Relaxed surfaces of Ga3FeO6 (P21/m)

Miller indices refer to the conventional cell with roughly a = 12.3 Å, b = 3.1 Å, c = 5.8 Å, beta = 104.0°. A slab's termination, or an adsorbate's site, needn't be the most stable one. Unless it was free, the lattice is the bulk crystal's, which may come from another functional.

A (100) slab (4 Fe, 12 Ga and 24 O atoms), relaxed in r2SCAN:
40
Lattice="6.0579 0 0 3.0287 5.8486 0 0 0 24.2992" pbc="T T F"
O 2.27 2.026 7.144
O 5.299 2.026 7.144
O 5.3 5.382 7.122
O 8.329 5.382 7.122
Ga 0.757 0.778 7.384
Ga 3.786 0.778 7.384
Fe 2.271 3.71 8.003
Fe 5.3 3.71 8.003
O 3.785 3.721 9.09
O 6.814 3.721 9.09
O 0.757 0.755 9.293
O 3.786 0.755 9.293
Ga 2.271 0.786 10.32
Ga 5.3 0.786 10.32
Ga 3.786 3.63 11.044
Ga 6.815 3.63 11.044
O 2.271 2.412 11.169
O 5.3 2.412 11.169
O 5.3 5.01 11.234
O 8.329 5.01 11.234
O 0.757 0.587 13.13
O 3.786 0.587 13.13
O 3.786 3.837 13.065
O 6.815 3.837 13.065
Ga 5.3 5.217 13.255
Ga 8.329 5.217 13.255
Ga 3.786 2.212 13.979
Ga 6.815 2.212 13.979
O 2.271 2.243 15.006
O 5.3 2.243 15.006
O 5.3 5.126 15.21
O 8.329 5.126 15.21
Fe 3.786 5.137 16.296
Fe 6.815 5.137 16.296
Ga 2.271 2.221 16.916
Ga 5.3 2.221 16.916
O 0.758 0.972 17.156
O 3.786 0.972 17.156
O 3.785 3.465 17.178
O 6.814 3.465 17.178

A (100) slab with OH added as an adsorbate (4 Fe, 12 Ga, 1 H and 25 O atoms, net moment 1 μB), relaxed in r2SCAN with the first 20 atoms held:
42
Lattice="6.0579 0 0 3.0287 5.8486 0 0 0 24.2992" pbc="T T F"
O 2.27 2.026 5.894
O 5.299 2.026 5.894
O 5.3 5.382 5.872
O 8.329 5.382 5.872
Ga 0.757 0.778 6.134
Ga 3.786 0.778 6.134
Fe 2.271 3.71 6.753
Fe 5.3 3.71 6.753
O 3.785 3.721 7.84
O 6.814 3.721 7.84
O 0.757 0.755 8.043
O 3.786 0.755 8.043
Ga 2.271 0.786 9.07
Ga 5.3 0.786 9.07
Ga 3.786 3.63 9.794
Ga 6.815 3.63 9.794
O 2.271 2.412 9.919
O 5.3 2.412 9.919
O 5.3 5.01 9.984
O 8.329 5.01 9.984
O 3.778 3.835 11.82
O 6.825 3.84 11.82
O 0.767 0.586 11.898
O 3.777 0.583 11.909
Ga 5.3 5.208 11.995
Ga 8.332 5.224 11.998
Ga 3.748 2.214 12.772
Ga 6.851 2.218 12.76
O 5.303 2.261 13.714
O 2.266 2.25 13.84
O 5.305 5.132 13.972
O 8.339 5.104 13.97
Fe 3.8 5.145 14.985
Fe 6.824 5.128 15.067
Ga 5.305 2.215 15.601
O 0.735 0.916 15.768
O 3.864 0.984 15.818
O 3.809 3.559 15.761
Ga 2.265 2.198 15.893
O 6.726 3.461 15.91
O 2.536 2.312 17.727
H 2.01 3.019 18.118

A (100) slab (4 Fe, 12 Ga and 24 O atoms), relaxed in HSE06+D4 with the first 20 atoms held:
40
Lattice="6.0579 0 0 3.0287 5.8486 0 0 0 24.2992" pbc="T T F"
O 2.27 2.026 5.894
O 5.299 2.026 5.894
O 5.3 5.382 5.872
O 8.329 5.382 5.872
Ga 0.757 0.778 6.134
Ga 3.786 0.778 6.134
Fe 2.271 3.71 6.753
Fe 5.3 3.71 6.753
O 3.785 3.721 7.84
O 6.814 3.721 7.84
O 0.757 0.755 8.043
O 3.786 0.755 8.043
Ga 2.271 0.786 9.07
Ga 5.3 0.786 9.07
Ga 3.786 3.63 9.794
Ga 6.815 3.63 9.794
O 2.271 2.412 9.919
O 5.3 2.412 9.919
O 5.3 5.01 9.984
O 8.329 5.01 9.984
O 0.757 0.581 11.846
O 3.786 0.581 11.846
O 3.786 3.839 11.79
O 6.815 3.839 11.79
Ga 5.3 5.22 11.977
Ga 8.329 5.22 11.977
Ga 3.786 2.209 12.673
Ga 6.815 2.209 12.673
O 2.271 2.236 13.693
O 5.3 2.236 13.693
O 5.3 5.122 13.913
O 8.329 5.122 13.913
Fe 3.786 5.135 14.991
Fe 6.815 5.135 14.991
Ga 2.271 2.217 15.589
Ga 5.3 2.217 15.589
O 0.758 0.97 15.838
O 3.786 0.97 15.838
O 3.785 3.46 15.856
O 6.814 3.46 15.856
